Relaxed crystal structures

MgBeTe2 (P63mc), relaxed in r2SCAN+rVV10:
{"group": "P6_3mc", "cell": {"a": 4.149, "c": 13.552}, "sites": [["Mg", "2b", "1/3", "2/3", 0], ["Be", "2b", "1/3", "2/3", 0.2283], ["Te", "2a", 0, 0, 0.1611], ["Te", "2b", "1/3", "2/3", 0.4028]]}

MgBeTe2 (P2/m), relaxed in r2SCAN+rVV10:
{"group": "P2/m", "cell": {"a": 7.23, "b": 4.061, "c": 6.701, "beta": 91.23}, "sites": [["Mg", "1a", 0, 0, 0], ["Mg", "1e", 0.5, 0.5, 0], ["Be", "2m", 0.3303, 0, 0.6188], ["Te", "2m", 0.3422, 0, 0.2566], ["Te", "2n", 0.1661, 0.5, 0.7369]]}

MgBeTe2 (P3m1), relaxed in r2SCAN+rVV10:
{"group": "P3m1", "cell": {"a": 4.084, "c": 134.187}, "sites": [["Te", "1a", 0, 0, 0], ["Be", "1b", "1/3", "2/3", 0.0066], ["Te", "1b", "1/3", "2/3", 0.0246], ["Be", "1c", "2/3", "1/3", 0.0304], ["Te", "1c", "2/3", "1/3", 0.0485], ["Be", "1a", 0, 0, 0.0544], ["Te", "1a", 0, 0, 0.0726], ["Be", "1b", "1/3", "2/3", 0.0785], ["Te", "1b", "1/3", "2/3", 0.0966], ["Be", "1c", "2/3", "1/3", 0.1025], ["Te", "1c", "2/3", "1/3", 0.1206], ["Be", "1a", 0, 0, 0.1265], ["Te", "1a", 0, 0, 0.1446], ["Be", "1b", "1/3", "2/3", 0.1505], ["Te", "1b", "1/3", "2/3", 0.1686], ["Be", "1c", "2/3", "1/3", 0.1745], ["Te", "1c", "2/3", "1/3", 0.1926], ["Be", "1a", 0, 0, 0.1985], ["Te", "1a", 0, 0, 0.2167], ["Be", "1b", "1/3", "2/3", 0.2225], ["Te", "1b", "1/3", "2/3", 0.2407], ["Be", "1c", "2/3", "1/3", 0.2466], ["Te", "1c", "2/3", "1/3", 0.2647], ["Be", "1a", 0, 0, 0.2706], ["Te", "1a", 0, 0, 0.2887], ["Be", "1b", "1/3", "2/3", 0.2946], ["Te", "1b", "1/3", "2/3", 0.3127], ["Be", "1c", "2/3", "1/3", 0.3186], ["Te", "1c", "2/3", "1/3", 0.3367], ["Be", "1a", 0, 0, 0.3426], ["Te", "1a", 0, 0, 0.3607], ["Be", "1b", "1/3", "2/3", 0.3666], ["Te", "1b", "1/3", "2/3", 0.3848], ["Be", "1c", "2/3", "1/3", 0.3906], ["Te", "1c", "2/3", "1/3", 0.4088], ["Be", "1a", 0, 0, 0.4147], ["Te", "1a", 0, 0, 0.4328], ["Be", "1b", "1/3", "2/3", 0.4387], ["Te", "1b", "1/3", "2/3", 0.457], ["Be", "1a", 0, 0, 0.4631], ["Te", "1a", 0, 0, 0.4809], ["Mg", "1b", "1/3", "2/3", 0.493], ["Te", "1c", "2/3", "1/3", 0.5064], ["Mg", "1b", "1/3", "2/3", 0.5192], ["Te", "1a", 0, 0, 0.5323], ["Mg", "1b", "1/3", "2/3", 0.545], ["Te", "1c", "2/3", "1/3", 0.5582], ["Mg", "1b", "1/3", "2/3", 0.5709], ["Te", "1a", 0, 0, 0.5841], ["Mg", "1b", "1/3", "2/3", 0.5967], ["Te", "1c", "2/3", "1/3", 0.6099], ["Mg", "1b", "1/3", "2/3", 0.6226], ["Te", "1a", 0, 0, 0.6358], ["Mg", "1b", "1/3", "2/3", 0.6484], ["Te", "1c", "2/3", "1/3", 0.6616], ["Mg", "1b", "1/3", "2/3", 0.6743], ["Te", "1a", 0, 0, 0.6875], ["Mg", "1b", "1/3", "2/3", 0.7001], ["Te", "1c", "2/3", "1/3", 0.7133], ["Mg", "1b", "1/3", "2/3", 0.726], ["Te", "1a", 0, 0, 0.7392], ["Mg", "1b", "1/3", "2/3", 0.7518], ["Te", "1c", "2/3", "1/3", 0.765], ["Mg", "1b", "1/3", "2/3", 0.7777], ["Te", "1a", 0, 0, 0.7909], ["Mg", "1b", "1/3", "2/3", 0.8036], ["Te", "1c", "2/3", "1/3", 0.8167], ["Mg", "1b", "1/3", "2/3", 0.8294], ["Te", "1a", 0, 0, 0.8426], ["Mg", "1b", "1/3", "2/3", 0.8553], ["Te", "1c", "2/3", "1/3", 0.8684], ["Mg", "1b", "1/3", "2/3", 0.8811], ["Te", "1a", 0, 0, 0.8943], ["Mg", "1b", "1/3", "2/3", 0.907], ["Te", "1c", "2/3", "1/3", 0.9202], ["Mg", "1b", "1/3", "2/3", 0.9328], ["Te", "1a", 0, 0, 0.9462], ["Mg", "1b", "1/3", "2/3", 0.9586], ["Te", "1c", "2/3", "1/3", 0.9724], ["Mg", "1b", "1/3", "2/3", 0.9842]]}

MgBeTe2 (P3), relaxed in r2SCAN+rVV10:
{"group": "P3", "cell": {"a": 7.919, "c": 38.715}, "sites": [["Mg", "1a", 0, 0, 0.9805], ["Be", "3d", 0.4617, 1.0029, 0.9953], ["Te", "1b", "1/3", "2/3", 0.014], ["Te", "3d", 0.3433, 0.205, 0.0166], ["Be", "1b", "1/3", "2/3", 0.0789], ["Be", "3d", 0.8435, 0.6651, 0.0803], ["Te", "1c", "2/3", "1/3", 0.1014], ["Te", "3d", 0.1589, 0.3341, 0.1003], ["Be", "1c", "2/3", "1/3", 0.1649], ["Be", "3d", 0.1647, 0.3337, 0.1643], ["Te", "1a", 0, 0, 0.1849], ["Te", "3d", 0.5009, -0.0004, 0.1851], ["Be", "1a", 0, 0, 0.249], ["Be", "3d", 0.4978, -0.0001, 0.2489], ["Te", "1b", "1/3", "2/3", 0.2695], ["Te", "3d", 0.8366, 0.6661, 0.2696], ["Be", "1b", "1/3", "2/3", 0.3332], ["Be", "3d", 0.8379, 0.6615, 0.3333], ["Te", "1c", "2/3", "1/3", 0.357], ["Te", "3d", 0.1544, 0.3333, 0.3542], ["Mg", "3d", 0.0078, 0.3333, 0.4229], ["Te", "3d", 0.6667, 0.0069, 0.4495], ["Mg", "3d", 0.6667, 0.0032, 0.5208], ["Te", "3d", 0.3311, -0.0023, 0.5456], ["Mg", "3d", 0.3329, -0.0005, 0.6168], ["Te", "3d", 0.6667, 0.0004, 0.6417], ["Mg", "3d", 0.6668, 0.0002, 0.7129], ["Te", "3d", 0.3333, -0.0003, 0.7378], ["Mg", "3d", 0.334, -0.0005, 0.809], ["Te", "3d", 0.6685, 0.0009, 0.8337], ["Mg", "3d", 0.6671, 0.004, 0.9048], ["Te", "3d", 0.3337, 0.9936, 0.9314]]}

MgBeTe2 (Pmn21), relaxed in r2SCAN+rVV10:
{"group": "Pmn2_1", "cell": {"a": 4.063, "b": 71.194, "c": 6.709}, "sites": [["Te", "2a", 0, 0.0077, 0.7484], ["Be", "2a", 0, 0.008, 0.1205], ["Te", "2a", 0, 0.0401, 0.2483], ["Be", "2a", 0, 0.0398, 0.6205], ["Te", "2a", 0, 0.9445, 0.2484], ["Be", "2a", 0, 0.9442, 0.6205], ["Te", "2a", 0, 0.9121, 0.7483], ["Be", "2a", 0, 0.9124, 0.1204], ["Te", "2a", 0, 0.1033, 0.7484], ["Be", "2a", 0, 0.1036, 0.1205], ["Te", "2a", 0, 0.1357, 0.2483], ["Be", "2a", 0, 0.1354, 0.6201], ["Te", "2a", 0, 0.849, 0.2485], ["Be", "2a", 0, 0.8485, 0.6212], ["Te", "2a", 0, 0.8163, 0.748], ["Be", "2a", 0, 0.817, 0.1186], ["Te", "2a", 0, 0.1986, 0.7503], ["Be", "2a", 0, 0.1997, 0.1231], ["Te", "2a", 0, 0.2316, 0.2507], ["Be", "2a", 0, 0.2291, 0.6023], ["Te", "2a", 0, 0.7522, 0.2389], ["Mg", "2a", 0, 0.2646, 0.0114], ["Mg", "2a", 0, 0.2678, 0.4904], ["Te", "2a", 0, 0.7159, 0.7424], ["Te", "2a", 0, 0.3002, 0.7516], ["Mg", "2a", 0, 0.6821, 0.0007], ["Mg", "2a", 0, 0.6818, 0.499], ["Te", "2a", 0, 0.3356, 0.2506], ["Te", "2a", 0, 0.6475, 0.25], ["Mg", "2a", 0, 0.37, 0.0004], ["Mg", "2a", 0, 0.37, 0.4997], ["Te", "2a", 0, 0.6125, 0.7501], ["Te", "2a", 0, 0.4045, 0.7501], ["Mg", "2a", 0, 0.578, 0.0001], ["Mg", "2a", 0, 0.578, 0.5], ["Te", "2a", 0, 0.4395, 0.25], ["Te", "2a", 0, 0.5435, 0.25], ["Mg", "2a", 0, 0.474, 0], ["Mg", "2a", 0, 0.474, 0.5], ["Te", "2a", 0, 0.5085, 0.75]]}
